Relaxed structures: CaCoRuGe2

A uniaxial stress strained CaCoRuGe2 along [001]. Positive strain is tensile. The atoms and the rest of the lattice relaxed, so that the only stress is the imposed one.

CaCoRuGe2 (I-4m2), relaxed in PBEsol (GPAW):
{"group": "I-4m2", "cell": {"a": 4.069, "c": 10.17}, "sites": [["Ca", "2a", 0, 0, 0], ["Co", "2c", 0, 0.5, 0.25], ["Ge", "4e", 0, 0, 0.3697], ["Ru", "2d", 0, 0.5, 0.75]]}

CaCoRuGe2 (I-4m2), +0.8% uniaxial strain along [001], relaxed in r2SCAN (VASP):
{"group": "I-4m2", "cell": {"a": 4.085, "c": 10.29}, "sites": [["Ca", "2a", 0, 0, 0], ["Co", "2c", 0, 0.5, 0.25], ["Ge", "4e", 0, 0, 0.368], ["Ru", "2d", 0, 0.5, 0.75]]}

CaCoRuGe2 (I-4m2), +0.8% uniaxial strain along [001], relaxed in PBEsol (GPAW):
{"group": "I-4m2", "cell": {"a": 4.06, "c": 10.251}, "sites": [["Ca", "2a", 0, 0, 0], ["Co", "2c", 0, 0.5, 0.25], ["Ge", "4e", 0, 0, 0.3698], ["Ru", "2d", 0, 0.5, 0.75]]}

CaCoRuGe2 (I-4m2), +1.6% uniaxial strain along [001], relaxed in r2SCAN (VASP):
{"group": "I-4m2", "cell": {"a": 4.077, "c": 10.371}, "sites": [["Ca", "2a", 0, 0, 0], ["Co", "2c", 0, 0.5, 0.25], ["Ge", "4e", 0, 0, 0.368], ["Ru", "2d", 0, 0.5, 0.75]]}

CaCoRuGe2 (I-4m2), +1.6% uniaxial strain along [001], relaxed in PBEsol (GPAW):
{"group": "I-4m2", "cell": {"a": 4.05, "c": 10.333}, "sites": [["Ca", "2a", 0, 0, 0], ["Co", "2c", 0, 0.5, 0.25], ["Ge", "4e", 0, 0, 0.3699], ["Ru", "2d", 0, 0.5, 0.75]]}

CaCoRuGe2 (I-4m2), +2.4% uniaxial strain along [001], relaxed in r2SCAN (VASP):
{"group": "I-4m2", "cell": {"a": 4.068, "c": 10.453}, "sites": [["Ca", "2a", 0, 0, 0], ["Co", "2c", 0, 0.5, 0.25], ["Ge", "4e", 0, 0, 0.3679], ["Ru", "2d", 0, 0.5, 0.75]]}

CaCoRuGe2 (I-4m2), +2.4% uniaxial strain along [001], relaxed in PBEsol (GPAW):
{"group": "I-4m2", "cell": {"a": 4.041, "c": 10.414}, "sites": [["Ca", "2a", 0, 0, 0], ["Co", "2c", 0, 0.5, 0.25], ["Ge", "4e", 0, 0, 0.3699], ["Ru", "2d", 0, 0.5, 0.75]]}

CaCoRuGe2 (I-4m2), +2.4% uniaxial strain along [001], other dimensions held, relaxed in r2SCAN (VASP):
{"group": "I-4m2", "cell": {"a": 4.094, "c": 10.453}, "sites": [["Ca", "2a", 0, 0, 0], ["Co", "2c", 0, 0.5, 0.25], ["Ge", "4e", 0, 0, 0.3668], ["Ru", "2d", 0, 0.5, 0.75]]}

CaCoRuGe2 (I-4m2), +2.4% uniaxial strain along [001], other dimensions held, relaxed in PBEsol (GPAW):
{"group": "I-4m2", "cell": {"a": 4.069, "c": 10.414}, "sites": [["Ca", "2a", 0, 0, 0], ["Co", "2c", 0, 0.5, 0.25], ["Ge", "4e", 0, 0, 0.3687], ["Ru", "2d", 0, 0.5, 0.75]]}
